Relaxed structures from a DFT study of an O vacancy near the interface of SiO2 on Si(001)

They can include metastable forms and reference structures, such as a clean host or a free molecule. Learned potentials proposed many of the starting structures, and made any amorphous part.

A periodic cell (H12O171Si332), relaxed in HSE06:
515
Lattice="12.1738 12.1738 0 -12.1738 12.1738 0 -0.3008 0.1299 29.8115" pbc="T T T"
O 0.978 8.333 0.025
O 0.974 20.506 0.032
O 5.999 6.093 0.122
Si -2.806 11.297 0.146
Si 9.38 11.261 0.131
O -8.249 13.568 0.146
O 5.992 18.254 0.13
O 3.832 13.555 0.256
Si 2.47 8.961 0.412
Si 2.47 21.13 0.415
O -1.736 10.132 0.468
Si -9.797 13.116 0.521
O -1.739 22.276 0.501
Si 4.508 5.564 0.635
Si -0.44 7.691 0.644
Si 2.281 13.099 0.573
Si -6.717 14.096 0.554
Si 4.501 17.735 0.646
Si -0.444 19.852 0.644
Si -4.695 6.623 0.693
Si -5.033 10.577 0.674
Si 7.137 10.577 0.657
Si 5.31 14.095 0.725
Si -0.306 16.064 0.749
Si -4.699 18.811 0.715
Si -0.237 3.916 0.754
Si -2.586 3.292 0.922
O 9.889 12.491 1.028
Si -2.67 15.453 0.971
O -2.268 12.492 1.076
Si -9.805 11 1.682
Si 2.342 10.985 1.705
Si 3.535 7.347 1.825
Si 3.531 19.519 1.832
Si 1.179 2.436 1.933
Si -1.256 9.46 1.91
Si -6.022 12.287 1.934
Si -1.246 21.612 1.936
Si -0.056 5.883 1.997
Si -4.953 8.592 1.955
Si 7.219 8.607 1.964
Si 6.136 12.26 1.952
Si 1.118 14.617 1.962
Si -7.268 15.882 1.993
Si -0.067 18.036 1.986
Si -3.739 4.974 2.056
Si 4.835 15.919 2.08
Si -3.746 17.175 2.095
Si 9.692 13.575 2.238
Si -2.489 13.575 2.284
Si -7.964 11.577 3.147
Si -6.836 8.012 3.25
Si 0.527 10.422 3.172
Si 4.193 11.565 3.165
Si 0.546 22.604 3.161
Si 2.992 3.14 3.275
Si 1.786 6.65 3.264
Si 5.334 8.018 3.253
Si -3.112 9.103 3.336
Si 2.928 15.326 3.321
Si 1.775 18.813 3.26
Si -0.541 1.784 3.436
Si -1.905 5.562 3.4
Si -5.522 16.462 3.422
Si 6.659 16.464 3.421
Si -1.899 17.745 3.416
Si -3.112 21.278 3.351
Si -4.353 12.866 3.471
Si 7.831 12.871 3.453
Si -0.562 13.967 3.484
Si 1.141 8.555 4.548
Si 1.145 20.73 4.538
Si -6.167 6.184 4.649
Si 5.998 6.184 4.647
Si -7.398 9.814 4.63
Si 4.764 9.81 4.644
Si -8.602 13.404 4.558
Si 3.557 13.404 4.567
Si -1.267 3.677 4.685
Si 2.409 4.911 4.697
Si -3.718 10.958 4.687
Si 8.46 10.969 4.685
Si -0.03 12.109 4.739
Si -1.279 15.864 4.714
Si 2.377 17.099 4.73
Si -0.026 24.288 4.724
Si -2.501 7.354 4.766
Si -4.957 14.666 4.806
Si 7.222 14.664 4.798
Si -2.502 19.532 4.78
Si 0.557 4.305 6.027
Si 4.214 5.536 6.045
Si -0.632 7.977 6.025
Si 2.941 9.164 5.981
Si -5.565 10.368 6.023
Si 6.608 10.373 6.02
Si -10.372 12.791 6.013
Si 1.797 12.788 6.027
Si -6.83 14.014 6.03
Si 5.344 14.016 6.023
Si 4.216 17.709 6.043
Si -0.628 20.16 6.027
Si 2.948 21.338 5.968
Si -3.083 3.079 6.074
Si -4.356 6.744 6.06
Si -1.899 11.56 6.056
Si 10.282 11.566 6.051
Si -3.095 15.256 6.089
Si 0.538 16.49 6.06
Si -4.362 18.913 6.061
Si 1.159 2.459 7.362
Si -3.726 4.908 7.406
Si -0.049 6.132 7.378
Si 3.576 7.359 7.381
Si -4.957 8.56 7.415
Si 7.215 8.562 7.411
Si -1.281 9.759 7.423
Si -9.801 10.972 7.376
Si 2.37 10.972 7.388
Si -6.176 12.199 7.382
Si 5.995 12.202 7.38
Si -2.494 13.408 7.402
Si 9.683 13.411 7.397
Si 1.155 14.634 7.372
Si -7.387 15.856 7.385
Si 4.787 15.856 7.382
Si -3.734 17.085 7.418
Si -0.059 18.321 7.395
Si 3.581 19.536 7.376
Si -1.279 21.94 7.422
Si -0.666 1.865 8.737
Si -1.884 5.525 8.738
Si 1.763 6.729 8.746
Si -7.991 11.577 8.746
Si -4.341 12.817 8.735
Si 7.833 12.819 8.73
Si -0.67 14.038 8.744
Si -9.208 15.256 8.739
Si 2.968 15.257 8.741
Si -1.892 17.704 8.749
Si 1.766 18.908 8.747
Si -6.775 7.941 8.769
Si 5.398 7.942 8.768
Si -3.119 9.148 8.773
Si 0.54 10.402 8.761
Si 4.183 11.58 8.751
Si -5.564 16.451 8.758
Si 6.615 16.451 8.75
Si -3.12 21.323 8.769
Si 0.545 22.577 8.756
Si -1.267 3.697 10.099
Si 2.379 4.902 10.108
Si -2.524 7.305 10.126
Si 1.129 8.552 10.087
Si -7.381 9.769 10.113
Si 4.793 9.77 10.114
Si -3.73 11.002 10.098
Si 8.443 11.003 10.093
Si -12.239 12.236 10.11
Si -0.068 12.235 10.117
Si -8.605 13.423 10.088
Si 3.568 13.425 10.093
Si -4.933 14.637 10.111
Si 7.24 14.638 10.108
Si -1.269 15.873 10.103
Si 2.38 17.077 10.107
Si -6.18 18.27 10.13
Si 5.995 18.267 10.126
Si -2.529 19.484 10.133
Si 1.131 20.728 10.089
Si 2.953 9.141 11.435
Si 10.266 11.633 11.446
Si -6.776 14.024 11.441
Si 5.398 14.026 11.443
Si 2.954 21.314 11.437
Si -3.105 3.107 11.457
Si 0.573 4.28 11.466
Si 4.176 5.498 11.514
Si -4.349 6.678 11.497
Si -0.689 7.931 11.451
Si -5.557 10.402 11.456
Si 6.617 10.402 11.455
Si -1.909 11.633 11.453
Si -10.422 12.84 11.476
Si 1.75 12.842 11.481
Si -3.105 15.281 11.461
Si 0.574 16.454 11.467
Si 4.176 17.67 11.513
Si -4.352 18.854 11.504
Si -0.689 20.104 11.452
Si -0.031 6.105 12.799
Si 3.534 7.35 12.843
Si -4.981 8.55 12.772
Si 7.192 8.553 12.775
Si -1.337 9.771 12.758
Si -9.84 10.963 12.756
Si 2.335 10.964 12.759
Si -6.172 12.229 12.822
Si 6.001 12.229 12.821
Si -2.491 13.477 12.819
Si 9.683 13.476 12.812
Si -7.364 15.814 12.843
Si 4.806 15.815 12.846
Si -0.031 18.277 12.803
Si 3.534 19.521 12.844
Si -1.337 21.946 12.756
Si 1.189 2.487 12.884
Si -3.726 4.865 12.91
Si 1.187 14.663 12.891
Si -3.725 17.038 12.913
Si -6.796 7.979 14.148
Si 5.375 7.985 14.149
Si -3.182 9.203 14.102
Si 8.993 9.205 14.103
Si 0.505 10.326 14.081
Si -8.032 11.556 14.114
Si 4.142 11.558 14.118
Si 0.504 22.497 14.078
Si -0.676 1.906 14.201
Si -1.817 5.514 14.174
Si 1.739 6.698 14.237
Si -4.343 12.929 14.158
Si 7.832 12.927 14.154
Si -0.678 14.082 14.211
Si -1.815 17.682 14.18
Si 1.739 18.869 14.241
Si -9.123 15.19 14.279
Si 3.049 15.192 14.287
Si -5.593 16.398 14.274
Si 6.579 16.401 14.273
Si -2.457 7.407 15.416
Si -3.802 11.068 15.423
Si 8.372 11.069 15.426
Si -0.098 12.153 15.41
Si -2.453 19.581 15.413
Si -0.1 24.326 15.401
Si -6.198 6.168 15.479
Si 1.056 8.545 15.546
Si -7.399 9.785 15.523
Si 4.775 9.789 15.53
Si -6.197 18.343 15.471
Si 1.056 20.717 15.548
Si -1.25 3.717 15.626
Si 2.502 4.896 15.593
Si -8.586 13.273 15.61
Si 3.587 13.273 15.618
Si -1.256 15.888 15.643
Si 2.498 17.07 15.605
Si 7.146 14.568 15.741
Si -5.027 14.569 15.75
Si -4.232 6.6 16.638
Si -4.231 18.778 16.628
Si -1.89 11.431 16.709
Si 10.286 11.432 16.708
Si -9.334 9.352 16.803
Si 2.837 9.352 16.805
Si -5.736 10.925 16.753
Si 6.44 10.93 16.761
Si -10.4 12.271 16.789
Si 1.774 12.272 16.803
Si -3.288 3.563 16.874
Si 0.683 4.32 16.922
Si -0.922 8.456 16.866
Si -3.295 15.741 16.901
Si 0.678 16.492 16.936
Si -0.922 20.629 16.869
Si 4.31 5.574 16.996
Si -6.646 13.21 16.983
Si 5.531 13.219 16.988
Si 4.307 17.753 17.008
O -3.878 5.074 17.108
O -3.885 17.254 17.11
O -1.432 9.952 17.234
O -1.429 22.127 17.232
O -9.844 10.82 17.299
O 2.326 10.817 17.307
O 0.406 5.765 17.616
O 0.393 17.934 17.631
H -7.375 16.52 17.692
H 4.797 16.525 17.702
O -4.329 7.633 17.896
H -2.135 12.312 17.881
H 10.046 12.313 17.881
O -4.324 19.819 17.878
O 3.087 8.418 18.141
O -5.304 10.156 18.149
O 3.09 20.601 18.145
O 1.048 3.33 18.167
O 6.876 10.163 18.158
O -10.917 12.925 18.186
O 1.262 12.925 18.204
O 1.041 15.502 18.182
O -2.956 3.112 18.414
O -0.837 7.832 18.371
O -0.841 20.008 18.376
O -2.987 15.308 18.451
Si 4.156 7.295 18.638
Si 4.151 19.476 18.653
Si -0.472 6.342 18.838
Si -5.144 8.683 18.804
Si 7.032 8.682 18.797
O 5.549 8.065 18.948
Si -0.486 18.518 18.85
Si 1.575 2.077 19.032
O -1.805 5.461 18.986
O -6.627 8.067 18.97
O -1.825 17.645 19.003
Si 1.573 14.254 19.051
Si -7.583 13.489 19.191
Si 4.592 13.502 19.198
O -8.988 14.34 19.229
O 3.185 14.351 19.241
Si -2.515 4.146 19.589
Si -2.522 16.333 19.626
O -7.872 12 19.806
O 4.301 12.008 19.796
O 3.733 6.707 20.115
O 3.715 18.89 20.126
O 0.391 6.346 20.181
O -4.332 8.847 20.186
O 7.838 8.817 20.185
O -6.553 14.27 20.166
O 5.618 14.275 20.185
O 0.373 18.518 20.196
O 0.766 1.97 20.43
O -3.78 4.642 20.433
O -1.435 3.396 20.485
O 0.767 14.147 20.453
O -1.421 15.581 20.499
O -3.755 16.83 20.516
H -10.062 10.991 20.603
H 2.102 11.009 20.585
O -6.08 17.92 20.839
O 6.063 17.887 20.815
Si 3.432 11.395 21.047
H 2.401 7.953 21.073
Si -8.733 11.386 21.062
O 10.578 13.033 21.138
O -4.186 13.628 21.085
O 7.974 13.569 21.081
H 2.298 20.209 21.134
Si -0.653 2.184 21.174
O -3.451 11.147 21.186
O 8.767 11.091 21.179
O -1.597 13.047 21.177
Si -0.65 14.369 21.201
Si 4.702 6.359 21.388
Si 4.692 18.527 21.388
Si -4.912 4.904 21.529
Si -4.062 9.695 21.537
Si 8.108 9.661 21.537
Si -5.643 14.176 21.496
Si 6.54 14.166 21.507
Si -4.918 17.082 21.582
Si 0.527 6.963 21.662
O 1.713 8.05 21.735
O -7.99 10.104 21.71
O 4.172 10.112 21.692
Si -3.076 12.623 21.694
Si 9.111 12.581 21.667
Si 0.477 19.1 21.693
O 1.596 20.258 21.785
O -0.85 7.684 22.07
O -5.49 15.663 22.102
O 6.736 15.657 22.097
O -0.947 19.705 22.133
O -7.141 7.697 22.203
O 5.018 7.709 22.202
O -8.853 12.537 22.197
O 3.317 12.545 22.184
O 3.996 5.23 22.297
O -5.472 9.806 22.301
O 6.688 9.821 22.275
O 3.988 17.413 22.316
O -3.008 9.003 22.522
O -3.061 21.101 22.546
O 0.769 5.7 22.64
Si -6.954 9.252 22.596
Si 5.208 9.267 22.582
O -6.337 13.227 22.617
O 5.831 13.238 22.639
O 0.806 17.833 22.64
O -0.411 2.637 22.706
O -0.42 14.822 22.737
O -4.408 5.799 22.78
O -4.461 17.922 22.888
O -2.211 4.553 23.206
Si -1.802 8.234 23.236
Si -7.854 13.304 23.201
Si 4.304 13.312 23.199
O -8.274 14.856 23.184
O 3.889 14.865 23.168
O 9.03 12.706 23.279
O -3.181 12.758 23.305
O -2.238 16.722 23.285
Si -1.875 20.321 23.285
Si 3.87 4.236 23.567
Si 3.874 16.41 23.579
Si -1.175 3.495 23.845
Si -3.223 5.628 23.867
Si -1.174 15.672 23.889
Si -3.284 17.741 23.985
O -2.443 7.017 24.097
Si 1.068 5.307 24.166
O -7.186 9.416 24.197
O 4.982 9.445 24.182
Si 1.085 17.474 24.179
O -2.537 19.156 24.21
O -0.965 21.263 24.244
O 2.448 4.507 24.263
O -0.933 9.15 24.254
O 2.465 16.677 24.302
O 11.292 12.404 24.483
O -0.997 12.36 24.593
Si 9.844 13.101 24.606
O -0.088 4.309 24.716
O -7.938 12.607 24.666
O 4.185 12.623 24.665
Si -2.41 13.13 24.668
O -0.075 16.49 24.742
O -7.144 16.718 24.658
O 5.047 16.697 24.662
O -2.07 2.511 24.757
O -2.053 14.693 24.817
O 1.127 6.652 25.041
O -10.485 11.984 24.962
O 1.624 12.027 24.963
O 1.139 18.836 25.027
O 4.776 7.083 25.136
O 4.816 19.227 25.161
O -3.772 5.098 25.281
O -3.823 17.141 25.388
Si -6.74 8.512 25.468
Si 5.414 8.533 25.451
O -5.118 8.529 25.64
O 7.036 8.525 25.621
Si -11.955 12.137 25.618
Si 0.172 12.147 25.67
Si -9.093 12.27 25.749
Si 3.028 12.284 25.744
Si 4.92 5.643 25.841
Si -1.015 21.524 25.849
Si -1.014 9.37 25.865
O 9.052 12.609 25.902
O -3.297 12.738 25.94
Si 4.952 17.782 25.86
O -2.601 9.462 26.145
O -2.597 21.592 26.15
O -0.246 22.894 26.285
O -0.229 10.716 26.351
Si 1.097 7.359 26.488
O 2.232 8.507 26.523
Si 1.121 19.54 26.477
O 2.252 20.695 26.506
O 0.326 1.285 26.592
O -0.336 8.108 26.641
O 0.286 13.476 26.629
O -0.31 20.289 26.643
O 3.655 5.247 26.743
Si -4.115 9.295 26.665
Si 8.057 9.257 26.651
O -8.881 11.009 26.73
O 3.239 11.005 26.702
O -9.254 13.576 26.701
O 2.881 13.569 26.725
O 6.287 17.896 26.746
O -5.925 17.954 26.734
Si -4.413 5.069 26.754
O 3.69 17.392 26.768
O -7.371 8.988 26.883
O 4.784 9.011 26.866
O 7.461 10.748 26.868
O -4.745 10.771 26.883
Si -4.515 17.184 26.855
Si 3.285 9.49 27.25
Si 8.288 12.095 27.206
O 7.478 15.728 27.215
Si -8.866 9.484 27.258
Si -4.013 12.164 27.253
O -4.973 15.741 27.434
Si -10.596 14.093 27.453
Si 1.548 14.098 27.484
O 1.761 3.54 27.621
O 1.371 6.191 27.597
O 1.751 15.718 27.644
O 1.403 18.371 27.581
Si 2.477 5.004 27.808
O -3.444 5.89 27.764
O 7.292 13.215 27.782
Si 2.491 17.171 27.817
O -3.502 17.989 27.839
O -5.086 13.203 27.872
O -4.027 20.599 28.029
O -4.01 8.48 28.052
O 9.34 11.739 28.379
O -2.916 11.848 28.401
Si 7.304 14.692 28.432
Si -5.155 14.645 28.634
Si -3.432 7.157 28.804
O -9.167 9.389 28.845
O 3.003 9.409 28.843
Si -3.444 19.304 28.822
O -10.833 13.379 28.885
O 1.295 13.384 28.915
H -0.211 16.426 29.15
H -0.161 4.295 29.153
H -6.121 10.499 29.243
H 6.042 10.486 29.233
O 3.191 5.171 29.256
O -1.904 7.426 29.338
O 5.913 14.775 29.27
O 3.179 17.343 29.275
O -1.91 19.588 29.334
O 8.574 14.984 29.378
O -3.831 14.929 29.53
